Relaxed crystal structures

BeSi2Sb2 (R-3m), relaxed in r2SCAN+rVV10:
{"group": "R-3m", "cell": {"a": 3.806, "c": 26.117}, "sites": [["Be", "3a", 0, 0, 0], ["Si", "6c", 0, 0, 0.1819], ["Sb", "6c", 0, 0, 0.2814]]}

BeSi2Sb2 (I41/amd), relaxed in r2SCAN+rVV10:
{"group": "I4_1/amd", "origin": 1, "cell": {"a": 4.045, "c": 28.499}, "sites": [["Be", "4a", 0, 0, 0], ["Sb", "8e", 0, 0, 0.2037], ["Si", "8e", 0, 0, 0.6028]]}

BeSi2Sb2 (C2/c), relaxed in r2SCAN+rVV10:
{"group": "C2/c", "cell": {"a": 11.444, "b": 11.445, "c": 14.509, "beta": 101.27}, "sites": [["Sb", "4e", 0, 0.1789, 0.25], ["Sb", "4e", 0, 0.6988, 0.25], ["Sb", "8f", 0.2388, 0.9382, 0.2451], ["Be", "8f", 0.1535, 0.063, 0.3495], ["Be", "8f", 0.9006, 0.8093, 0.3528], ["Si", "8f", 0.8998, 0.3169, 0.3545], ["Si", "8f", 0.6477, 0.064, 0.357], ["Sb", "8f", 0.0526, 0.9327, 0.4384], ["Sb", "8f", 0.3024, 0.1821, 0.4397], ["Si", "8f", 0.7947, 0.1924, 0.4474], ["Si", "8f", 0.0447, 0.4421, 0.4484]]}

BeSb2 (P42/ncm), relaxed in r2SCAN+rVV10:
{"group": "P4_2/ncm", "origin": 2, "cell": {"a": 5.656, "c": 10.148}, "sites": [["Be", "4b", 0.75, 0.25, 0.75], ["Sb", "8i", 0.0689, 0.0689, 0.128]]}

BeSi2Sb2 (F222), relaxed in r2SCAN+rVV10:
{"group": "F222", "cell": {"a": 17.157, "b": 28.599, "c": 5.708}, "sites": [["Si", "4a", 0, 0, 0], ["Be", "8f", 0, 0.601, 0], ["Be", "8f", 0, 0.2012, 0], ["Be", "8e", 0.6665, 0, 0], ["Si", "16k", 0.1698, 0.1033, 0.0092], ["Si", "16k", 0.1741, 0.2006, 0.502], ["Sb", "16k", 0.0837, 0.0509, 0.2735], ["Sb", "16k", 0.0776, 0.1515, 0.7484], ["Sb", "8j", 0.0797, 0.25, 0.25], ["Sb", "8i", 0.25, 0.0472, 0.75], ["Si", "8i", 0.25, 0.1518, 0.25], ["Si", "4d", 0.25, 0.25, 0.75]]}

BeSi2Sb2 (Pmma), relaxed in r2SCAN+rVV10:
{"group": "Pmma", "cell": {"a": 4.036, "b": 4.033, "c": 114.105}, "sites": [["Sb", "2e", 0.25, 0, 0.0085], ["Be", "2f", 0.25, 0.5, 0.0198], ["Sb", "2f", 0.75, 0.5, 0.0311], ["Sb", "2e", 0.75, 0, 0.0481], ["Be", "2e", 0.25, 0, 0.0594], ["Sb", "2f", 0.25, 0.5, 0.0707], ["Sb", "2f", 0.75, 0.5, 0.0877], ["Be", "2e", 0.75, 0, 0.0991], ["Sb", "2e", 0.25, 0, 0.1104], ["Sb", "2f", 0.25, 0.5, 0.1274], ["Be", "2f", 0.75, 0.5, 0.1387], ["Sb", "2e", 0.75, 0, 0.15], ["Sb", "2e", 0.25, 0, 0.167], ["Be", "2f", 0.25, 0.5, 0.1783], ["Sb", "2f", 0.75, 0.5, 0.1896], ["Sb", "2e", 0.75, 0, 0.2066], ["Be", "2e", 0.25, 0, 0.2179], ["Sb", "2f", 0.25, 0.5, 0.2292], ["Sb", "2f", 0.75, 0.5, 0.2462], ["Be", "2e", 0.75, 0, 0.2575], ["Sb", "2e", 0.25, 0, 0.2689], ["Sb", "2f", 0.25, 0.5, 0.2858], ["Be", "2f", 0.75, 0.5, 0.2971], ["Sb", "2e", 0.75, 0, 0.3087], ["Si", "2e", 0.25, 0, 0.3228], ["Si", "2f", 0.25, 0.5, 0.3341], ["Si", "2f", 0.75, 0.5, 0.3456], ["Si", "2e", 0.75, 0, 0.357], ["Si", "2e", 0.25, 0, 0.3684], ["Si", "2f", 0.25, 0.5, 0.3799], ["Si", "2f", 0.75, 0.5, 0.3913], ["Si", "2e", 0.75, 0, 0.4027], ["Si", "2e", 0.25, 0, 0.4142], ["Si", "2f", 0.25, 0.5, 0.4256], ["Si", "2f", 0.75, 0.5, 0.437], ["Si", "2e", 0.75, 0, 0.4485], ["Si", "2e", 0.25, 0, 0.4599], ["Si", "2f", 0.25, 0.5, 0.4714], ["Si", "2f", 0.75, 0.5, 0.4828], ["Si", "2e", 0.75, 0, 0.4943]]}

BeSi2Sb2 (Cmc21), relaxed in r2SCAN+rVV10:
{"group": "Cmc2_1", "cell": {"a": 4.025, "b": 34.852, "c": 6.652}, "sites": [["Si", "4a", 0, 0.0331, 0], ["Sb", "4a", 0, 0.0372, 0.3858], ["Be", "4a", 0, 0.5675, 0.4994], ["Sb", "4a", 0, 0.571, 0.8634], ["Be", "4a", 0, 0.6361, -0.0008], ["Sb", "4a", 0, 0.6329, 0.3643], ["Si", "4a", 0, 0.1712, 0.4995], ["Sb", "4a", 0, 0.1666, 0.8878], ["Si", "4a", 0, 0.2368, 0.0149], ["Si", "4a", 0, 0.2346, 0.3813]]}

BeSi2Sb2 (P1), relaxed in r2SCAN+rVV10:
{"group": "P1", "cell": {"a": 7.007, "b": 7.016, "c": 5.723, "alpha": 65.83, "beta": 65.82, "gamma": 80.27}, "sites": [["Be", "1a", 0, 0, 0], ["Be", "1a", 0.5958, 0.7879, 0.7885], ["Si", "1a", 0.2183, 0.6023, 0.6046], ["Si", "1a", 0.779, 0.4105, 0.407], ["Si", "1a", 0.4089, 0.2195, 0.1591], ["Sb", "1a", 0.3045, 0.8996, 0.1224], ["Sb", "1a", 0.8891, 0.7206, 0.9369], ["Si", "1a", 0.5062, 0.5182, 0.7433], ["Sb", "1a", 0.098, 0.2943, 0.5572], ["Sb", "1a", 0.7036, 0.088, 0.3483]]}

BeSi2Sb2 (C2), relaxed in r2SCAN+rVV10:
{"group": "C2", "cell": {"a": 12.79, "b": 17.139, "c": 9.045, "beta": 135.06}, "sites": [["Be", "2a", 0, 0, 0], ["Si", "2a", 0, 0.3256, 0], ["Be", "2a", 0, 0.6648, 0], ["Si", "4c", 0.4044, 0.0017, 0.2122], ["Si", "4c", 0.3866, 0.3291, 0.1933], ["Si", "4c", 0.4004, 0.6684, 0.1913], ["Be", "4c", 0.7991, -0.001, 0.3955], ["Be", "4c", 0.7984, 0.3307, 0.4019], ["Si", "4c", 0.8059, 0.6661, 0.3923], ["Sb", "4c", 0.8033, 0.9151, 0.8891], ["Si", "4c", 0.803, 0.2477, 0.9013], ["Sb", "4c", 0.8026, 0.5828, 0.8946], ["Sb", "4c", 0.6128, 0.9148, 0.3159], ["Sb", "4c", 0.599, 0.2482, 0.2918], ["Sb", "4c", 0.6052, 0.5758, 0.303], ["Sb", "2b", 0, 0.9216, 0.5], ["Sb", "2b", 0, 0.2568, 0.5], ["Si", "2b", 0, 0.583, 0.5]]}

BeSi2Sb2 (I-4), relaxed in r2SCAN+rVV10:
{"group": "I-4", "cell": {"a": 12.775, "c": 11.464}, "sites": [["Si", "8g", 0.195, 0.9058, 0.003], ["Si", "4e", 0, 0, 0.2409], ["Si", "8g", 0.1429, 0.0504, 0.1196], ["Si", "8g", 0.288, 0.0977, 0.242], ["Si", "4f", 0, 0.5, -0.0031], ["Be", "8g", 0.3997, 0.3144, -0.0023], ["Be", "8g", 0.1026, 0.7025, 0.2524], ["Sb", "8g", 0.4443, 0.1633, 0.1194], ["Sb", "8g", 0.2472, 0.7404, 0.1233], ["Sb", "8g", 0.9528, 0.6521, 0.1356], ["Sb", "8g", 0.3451, 0.4512, 0.1274]]}
